Relaxed point defects in Hf3Sn2O8 (Pc)

Each is one defect in a periodic cell, named by the atoms that it adds and removes. Nearby atoms may have rearranged, and its site needn't be the most stable one. Unless it was free, the lattice is the bulk crystal's, which may come from another functional.

N in place of one O atom (Hf24NO63Sn16, charge -1), loosely relaxed in r2SCAN+rVV10:
104
Lattice="-0.8433 0 10.5615 -0.4216 -10.4018 5.2807 12.9375 0 -0.1004" pbc="T T T"
O 10.918 -0.567 0.301
Hf 0.987 -1.485 1.344
O 2.725 -0.434 1.486
O 1.957 -3.024 2.305
Hf 3.68 -4.095 2.456
O 12.45 -2.541 2.56
Sn 5.988 -1.445 2.594
O 0.087 -0.038 2.579
Sn 8.852 -3.764 2.738
O 10.678 -4.681 2.907
O 9.672 -2.066 3.63
Hf 11.509 -6.294 3.796
O 4.945 -5.223 3.795
Hf 11.524 -1.09 3.792
O 4.95 -0.029 3.805
O 4.466 -2.586 3.871
Hf 0.794 -3.692 3.978
O 2.518 -4.764 4.119
O 1.749 -7.373 4.95
O 1.75 -2.171 4.949
Hf 3.47 -6.304 5.098
Hf 3.477 -1.106 5.102
Sn 5.766 -8.953 5.239
O 12.236 -7.849 5.202
O -0.12 -5.165 5.196
Sn 5.781 -3.762 5.234
O 12.242 -2.659 5.205
Sn 8.615 -6.661 5.362
Sn 8.635 -1.433 5.352
O 10.435 -5.65 5.511
O 10.448 -0.494 5.551
N 9.37 -8.38 6.191
O 9.463 -3.113 6.281
O 4.721 -10.378 6.445
Hf 11.197 -9.258 6.434
O 4.724 -5.173 6.434
Hf 11.302 -4.105 6.432
O 4.243 -7.811 6.516
O 4.249 -2.615 6.515
Hf 0.577 -6.714 6.622
Hf 0.584 -1.509 6.625
O 2.304 -5.637 6.762
O 2.306 -0.44 6.767
O 1.542 -8.231 7.592
O 1.539 -3.036 7.589
Hf 3.263 -9.301 7.746
Hf 3.263 -4.104 7.738
O 12.029 -7.739 7.85
O -0.345 -5.232 7.831
O -0.34 -0.034 7.831
Sn 5.565 -6.651 7.867
O 12.034 -2.543 7.851
Sn 5.553 -1.452 7.876
Sn 8.4 -8.943 7.952
Sn 8.422 -3.741 7.999
O 10.227 -9.915 8.214
O 10.223 -4.72 8.174
O 9.249 -7.271 8.942
O 9.252 -2.062 8.915
Hf 11.076 -6.311 9.077
O 4.525 -5.23 9.075
Hf 11.105 -1.106 9.091
O 4.515 -0.031 9.08
O 4.058 -7.791 9.154
O 4.042 -2.591 9.154
Hf 0.365 -8.908 9.253
Hf 0.376 -3.701 9.265
O 2.102 -9.965 9.408
O 2.099 -4.771 9.403
O 1.325 -7.375 10.227
O 1.328 -2.171 10.227
Hf 3.053 -6.313 10.38
Hf 3.045 -1.103 10.384
O -0.548 -10.373 10.485
Sn 5.359 -8.959 10.526
O 11.813 -7.868 10.488
O -0.557 -5.181 10.469
Sn 5.345 -3.753 10.519
O 11.83 -2.676 10.484
Sn 8.213 -6.682 10.662
Sn 8.233 -1.442 10.662
O 10.016 -5.693 10.834
O 9.026 -3.157 11.549
O 9.03 -8.364 11.574
O 4.303 -10.38 11.724
Hf 10.875 -9.305 11.725
O 4.299 -5.174 11.715
Hf 10.881 -4.104 11.718
O 3.818 -7.818 11.792
O 3.829 -2.614 11.792
Hf 0.162 -6.713 11.899
O 1.882 -5.637 12.042
O 1.111 -8.237 12.869
Hf 2.836 -9.301 13.023
O 11.607 -7.744 13.124
O -0.758 -5.235 13.111
Sn 5.136 -6.652 13.158
Sn 8.016 -8.937 13.351
O 9.825 -9.904 13.499
O 8.822 -7.186 14.114
O 3.612 -7.784 14.429
Hf -0.058 -8.898 14.551
O 1.674 -9.963 14.688
O -0.958 -10.378 15.741

N in place of one O atom (Hf24NO63Sn16, charge +1), loosely relaxed in r2SCAN+rVV10:
104
Lattice="-0.8433 0 10.5615 -0.4216 -10.4018 5.2807 12.9375 0 -0.1004" pbc="T T T"
Hf 1.008 -1.54 1.363
O 2.692 -0.42 1.464
O 1.972 -3.046 2.31
Hf 3.708 -4.115 2.467
O 12.465 -2.569 2.568
Sn 5.981 -1.463 2.596
O 0.1 -0.04 2.573
Sn 8.838 -3.764 2.733
O 10.63 -4.765 2.838
Hf 11.504 -6.309 3.789
O 4.966 -5.243 3.804
O 9.7 -2.204 3.77
Hf 11.528 -1.151 3.812
O 4.959 -0.04 3.802
O 4.502 -2.607 3.88
Hf 0.815 -3.72 3.987
O 2.532 -4.786 4.12
O 1.769 -7.385 4.948
O 1.781 -2.187 4.943
Hf 3.503 -6.315 5.098
Hf 3.517 -1.119 5.104
Sn 5.757 -8.964 5.249
O 12.271 -7.847 5.214
O -0.141 -5.186 5.19
Sn 5.811 -3.78 5.243
O 12.261 -2.678 5.217
O 9.655 -9.618 5.324
Sn 8.574 -6.658 5.284
Sn 8.623 -1.434 5.39
O 10.408 -0.398 5.429
O 10.38 -5.642 5.503
N 9.365 -8.464 6.224
O 4.707 -10.393 6.445
O 4.753 -5.192 6.445
Hf 11.292 -4.123 6.433
Hf 11.369 -9.239 6.498
O 4.257 -7.827 6.518
O 9.523 -2.986 6.46
O 4.294 -2.624 6.522
Hf 0.625 -6.7 6.617
Hf 0.645 -1.53 6.606
O 2.329 -5.637 6.757
O 2.335 -0.44 6.755
O 1.536 -8.238 7.602
O 1.574 -3.052 7.595
Hf 3.272 -9.31 7.746
Hf 3.307 -4.11 7.743
O -0.347 -5.257 7.83
O 12.085 -2.579 7.824
O -0.297 -0.059 7.83
O 10.158 -10.207 7.943
O 12.01 -7.775 7.854
Sn 5.581 -6.673 7.881
Sn 5.568 -1.445 7.892
Sn 8.398 -9.081 8.052
Sn 8.471 -3.655 8.144
O 10.236 -4.712 8.188
O 9.307 -7.377 8.89
Hf 11.189 -1.171 8.955
Hf 11.09 -6.305 9.084
O 4.561 -5.233 9.089
O 9.299 -1.914 9.142
O 4.498 -0.037 9.091
O 4.067 -7.796 9.152
O 4.048 -2.597 9.162
Hf 0.413 -8.911 9.289
Hf 0.418 -3.736 9.265
O 2.12 -9.981 9.412
O 2.123 -4.788 9.404
O 1.35 -7.381 10.247
O 1.291 -2.167 10.227
Hf 3.087 -6.324 10.392
Hf 3.043 -1.112 10.383
O -0.548 -10.385 10.472
Sn 5.378 -8.972 10.533
O 11.834 -7.848 10.49
O -0.552 -5.172 10.481
Sn 5.349 -3.747 10.531
O 11.776 -2.646 10.477
O -0.818 -0.023 10.497
Sn 8.205 -6.721 10.61
Sn 8.075 -1.378 10.748
O 9.962 -5.628 10.75
O 9.081 -8.317 11.589
O 9.082 -2.975 11.641
O 4.329 -10.389 11.735
Hf 10.895 -9.303 11.702
O 4.329 -5.181 11.726
Hf 10.872 -4.11 11.714
O 3.836 -7.827 11.802
O 3.819 -2.622 11.794
Hf 0.183 -6.705 11.911
O 1.903 -5.642 12.046
O 1.111 -8.239 12.895
Hf 2.85 -9.304 13.028
O 11.611 -7.756 13.135
O -0.767 -5.239 13.11
Sn 5.169 -6.664 13.159
Sn 8.043 -9.014 13.34
O 9.84 -10.012 13.379
O 8.84 -7.283 14.176
O 3.636 -7.803 14.438
Hf -0.051 -8.888 14.539
O 1.638 -9.991 14.686

N in place of one O atom (Hf24NO63Sn16, charge +3), loosely relaxed in r2SCAN+rVV10:
104
Lattice="-0.8433 0 10.5615 -0.4216 -10.4018 5.2807 12.9375 0 -0.1004" pbc="T T T"
Hf 1.006 -1.548 1.36
O 2.695 -0.421 1.457
O 1.974 -3.043 2.317
Hf 3.704 -4.112 2.473
O 12.457 -2.576 2.566
Sn 5.986 -1.464 2.593
O 0.087 -0.044 2.574
O 10.609 -4.792 2.819
Sn 8.831 -3.775 2.752
Hf 11.501 -6.318 3.791
O 4.973 -5.237 3.808
O 9.709 -2.226 3.779
Hf 11.53 -1.155 3.819
O 4.979 -0.026 3.799
O 4.534 -2.602 3.887
Hf 0.814 -3.72 3.992
O 2.536 -4.787 4.123
O 1.77 -7.386 4.953
O 1.791 -2.192 4.952
Hf 3.502 -6.314 5.099
Hf 3.522 -1.12 5.104
Sn 5.755 -8.97 5.239
O 12.258 -7.851 5.225
Sn 8.531 -6.622 5.236
O -0.159 -5.189 5.193
Sn 5.815 -3.781 5.242
O 12.263 -2.672 5.219
O 9.605 -9.567 5.319
Sn 8.629 -1.456 5.385
O 10.383 -0.371 5.404
O 10.341 -5.636 5.484
N 9.322 -8.489 6.181
O 4.716 -10.392 6.442
O 4.779 -5.195 6.45
Hf 11.29 -4.129 6.431
Hf 11.385 -9.249 6.513
O 4.277 -7.829 6.518
O 9.524 -2.973 6.476
O 4.332 -2.616 6.529
Hf 0.632 -6.697 6.619
Hf 0.653 -1.532 6.611
O 2.344 -5.637 6.759
O 2.354 -0.44 6.755
O 1.536 -8.235 7.609
O 1.588 -3.046 7.606
Hf 3.267 -9.314 7.733
Hf 3.317 -4.105 7.744
O -0.35 -5.264 7.835
O 12.085 -2.587 7.825
O -0.313 -0.06 7.832
O 10.134 -10.205 7.935
O 11.995 -7.787 7.859
Sn 5.583 -6.669 7.882
Sn 5.589 -1.431 7.893
Sn 8.416 -9.06 8.084
Sn 8.464 -3.664 8.141
O 10.219 -4.735 8.168
O 9.281 -7.387 8.907
Hf 11.178 -1.182 8.952
Hf 11.1 -6.298 9.088
O 4.587 -5.222 9.101
O 4.499 -0.037 9.083
O 4.096 -7.79 9.153
O 4.088 -2.604 9.172
O 9.281 -1.924 9.16
Hf 0.421 -8.912 9.298
Hf 0.419 -3.735 9.265
O 2.131 -9.984 9.407
O 2.136 -4.786 9.403
O 1.295 -2.172 10.231
O 1.364 -7.388 10.259
Hf 3.084 -6.31 10.394
Hf 3.039 -1.108 10.378
O -0.551 -10.386 10.477
Sn 5.352 -8.959 10.507
O 11.837 -7.845 10.497
O -0.565 -5.177 10.485
Sn 5.336 -3.736 10.541
O 11.771 -2.65 10.476
O -0.839 -0.026 10.499
Sn 8.192 -6.716 10.617
O 9.924 -5.609 10.723
Sn 8.059 -1.429 10.756
O 9.083 -8.293 11.584
O 4.361 -10.374 11.719
Hf 10.903 -9.307 11.703
O 4.345 -5.17 11.732
Hf 10.87 -4.114 11.718
O 9.051 -2.989 11.654
O 3.896 -7.82 11.799
O 3.836 -2.625 11.792
Hf 0.187 -6.708 11.92
O 1.922 -5.648 12.051
O 1.121 -8.235 12.903
Hf 2.853 -9.305 13.028
O 11.61 -7.764 13.141
O -0.777 -5.242 13.113
Sn 5.179 -6.647 13.168
Sn 8.031 -8.995 13.281
O 9.805 -10.019 13.374
O 8.815 -7.299 14.174
O 3.667 -7.796 14.434
Hf -0.05 -8.89 14.544
O 1.643 -9.99 14.68

N in place of one O atom (Hf24NO63Sn16, atomic moments summing to 0.8 μB), loosely relaxed in r2SCAN+rVV10:
104
Lattice="-0.8433 0 10.5615 -0.4216 -10.4018 5.2807 12.9375 0 -0.1004" pbc="T T T"
O 10.908 -0.556 0.296
Hf 0.989 -1.494 1.345
O 2.72 -0.437 1.485
O 1.956 -3.028 2.307
Hf 3.681 -4.097 2.458
O 12.448 -2.539 2.564
Sn 5.973 -1.45 2.588
O 0.052 -0.03 2.573
Sn 8.849 -3.759 2.733
O 10.673 -4.683 2.902
O 9.664 -2.067 3.638
Hf 11.515 -6.288 3.788
O 4.942 -5.224 3.798
Hf 11.509 -1.098 3.802
O 4.944 -0.029 3.8
O 4.475 -2.587 3.87
Hf 0.793 -3.692 3.981
O 2.517 -4.763 4.122
O 1.747 -2.171 4.949
O 1.746 -7.374 4.951
Hf 3.467 -6.303 5.095
Hf 3.475 -1.109 5.1
Sn 5.76 -8.96 5.231
O 12.226 -7.849 5.203
O -0.135 -5.168 5.197
Sn 5.778 -3.761 5.238
O 12.235 -2.657 5.206
Sn 8.611 -6.65 5.325
Sn 8.632 -1.444 5.371
O 10.409 -5.642 5.496
O 10.441 -0.49 5.554
N 9.392 -8.347 6.176
O 9.457 -3.121 6.29
O 4.715 -10.376 6.44
Hf 11.238 -9.281 6.43
O 4.735 -5.188 6.443
Hf 11.296 -4.103 6.437
O 4.25 -7.812 6.519
O 4.253 -2.624 6.51
Hf 0.577 -6.712 6.624
Hf 0.586 -1.509 6.626
O 2.305 -5.638 6.76
O 2.312 -0.443 6.766
O 1.537 -8.231 7.594
O 1.542 -3.038 7.59
Hf 3.254 -9.309 7.741
Hf 3.268 -4.105 7.738
O -0.347 -5.235 7.835
O 12.032 -2.549 7.849
O -0.341 -0.036 7.835
Sn 8.449 -8.847 7.926
O 12.019 -7.742 7.853
Sn 5.547 -6.669 7.854
Sn 5.56 -1.458 7.875
Sn 8.418 -3.747 8.012
O 10.183 -9.916 8.206
O 10.219 -4.731 8.173
O 9.252 -2.064 8.914
O 9.234 -7.258 8.97
Hf 11.091 -6.301 9.087
O 4.546 -5.244 9.069
Hf 11.102 -1.108 9.088
O 4.522 -0.034 9.076
O 4.078 -7.792 9.152
O 4.052 -2.598 9.155
Hf 0.365 -8.902 9.261
Hf 0.382 -3.701 9.264
O 2.096 -9.97 9.404
O 2.112 -4.772 9.405
O 1.333 -7.378 10.231
O 1.327 -2.172 10.231
Hf 3.059 -6.312 10.384
Hf 3.047 -1.107 10.38
O -0.555 -10.373 10.482
Sn 5.357 -8.97 10.52
O 11.815 -7.865 10.491
O -0.553 -5.179 10.472
Sn 5.354 -3.755 10.522
O 11.83 -2.672 10.484
Sn 8.206 -6.662 10.7
Sn 8.229 -1.444 10.656
O 10.015 -5.691 10.836
O 9.028 -3.151 11.55
O 9.026 -8.36 11.573
O 4.312 -10.382 11.717
Hf 10.877 -9.306 11.729
O 4.307 -5.176 11.716
Hf 10.881 -4.098 11.72
O 3.846 -7.824 11.788
O 3.832 -2.613 11.794
Hf 0.167 -6.714 11.904
O 1.89 -5.642 12.044
O 1.117 -8.238 12.87
Hf 2.842 -9.304 13.022
O 11.608 -7.743 13.126
O -0.759 -5.235 13.114
Sn 5.14 -6.648 13.163
Sn 8.01 -8.948 13.338
O 9.822 -9.901 13.499
O 8.809 -7.187 14.108
O 3.618 -7.787 14.429
Hf -0.053 -8.899 14.548
O 1.677 -9.966 14.685
O -0.964 -10.372 15.751

N in place of one O atom (Hf24NO63Sn16, charge +2, atomic moments summing to 0.8 μB), loosely relaxed in r2SCAN+rVV10:
104
Lattice="-0.8433 0 10.5615 -0.4216 -10.4018 5.2807 12.9375 0 -0.1004" pbc="T T T"
Hf 1.012 -1.553 1.358
O 2.692 -0.423 1.455
O 1.972 -3.051 2.31
Hf 3.708 -4.118 2.469
O 12.461 -2.576 2.566
Sn 5.978 -1.469 2.592
O 0.095 -0.049 2.57
Sn 8.835 -3.776 2.748
O 10.623 -4.782 2.828
Hf 11.503 -6.318 3.787
O 4.967 -5.243 3.804
O 9.708 -2.212 3.77
Hf 11.53 -1.158 3.817
O 4.963 -0.034 3.794
O 4.511 -2.606 3.877
Hf 0.815 -3.726 3.986
O 2.532 -4.791 4.118
O 1.767 -7.389 4.947
O 1.783 -2.192 4.943
Hf 3.503 -6.318 5.094
Hf 3.518 -1.124 5.099
Sn 5.753 -8.968 5.237
O 12.264 -7.856 5.219
Sn 8.539 -6.624 5.236
O -0.151 -5.191 5.19
Sn 5.816 -3.782 5.241
O 12.261 -2.679 5.216
O 9.628 -9.591 5.325
Sn 8.624 -1.449 5.388
O 10.396 -0.388 5.418
O 10.361 -5.653 5.496
N 9.357 -8.48 6.174
O 4.709 -10.395 6.438
O 4.764 -5.199 6.445
Hf 11.29 -4.133 6.43
Hf 11.397 -9.253 6.508
O 4.264 -7.83 6.513
O 9.522 -2.989 6.461
O 4.307 -2.622 6.521
Hf 0.63 -6.701 6.614
Hf 0.65 -1.535 6.606
O 2.334 -5.638 6.753
O 2.345 -0.443 6.751
O 1.533 -8.24 7.602
O 1.582 -3.053 7.597
Hf 3.268 -9.315 7.733
Hf 3.313 -4.111 7.739
O -0.348 -5.266 7.831
O 12.085 -2.588 7.819
O -0.302 -0.065 7.829
O 10.151 -10.191 7.948
O 12.001 -7.786 7.854
Sn 5.578 -6.676 7.874
Sn 5.58 -1.444 7.884
Sn 8.42 -9.051 8.062
Sn 8.465 -3.669 8.135
O 10.229 -4.729 8.176
O 9.293 -7.38 8.9
Hf 11.185 -1.181 8.946
O 4.079 -7.795 9.146
Hf 11.101 -6.301 9.088
O 4.578 -5.23 9.092
O 9.291 -1.928 9.147
O 4.501 -0.042 9.079
O 4.067 -2.604 9.163
Hf 0.42 -8.913 9.293
Hf 0.42 -3.738 9.261
O 2.124 -9.986 9.405
O 2.131 -4.792 9.398
O 1.358 -7.387 10.25
O 1.295 -2.174 10.226
Hf 3.089 -6.319 10.39
Hf 3.043 -1.112 10.375
O -0.549 -10.388 10.472
Sn 5.364 -8.969 10.51
O 11.837 -7.849 10.492
O -0.552 -5.177 10.48
Sn 5.342 -3.739 10.532
O 11.775 -2.652 10.474
O -0.826 -0.03 10.494
Sn 8.198 -6.706 10.623
O 9.951 -5.621 10.734
Sn 8.061 -1.424 10.744
O 9.086 -8.305 11.58
O 9.067 -2.99 11.647
O 4.348 -10.385 11.72
Hf 10.902 -9.309 11.702
O 4.339 -5.175 11.723
Hf 10.876 -4.116 11.716
O 3.867 -7.831 11.79
O 3.825 -2.626 11.789
Hf 0.188 -6.71 11.914
O 1.915 -5.65 12.046
O 1.117 -8.243 12.894
Hf 2.855 -9.306 13.023
O 11.613 -7.764 13.137
O -0.768 -5.245 13.109
Sn 5.175 -6.659 13.161
Sn 8.029 -9.013 13.293
O 9.825 -10.017 13.377
O 8.828 -7.297 14.171
O 3.643 -7.804 14.43
Hf -0.047 -8.894 14.537
O 1.642 -9.995 14.678
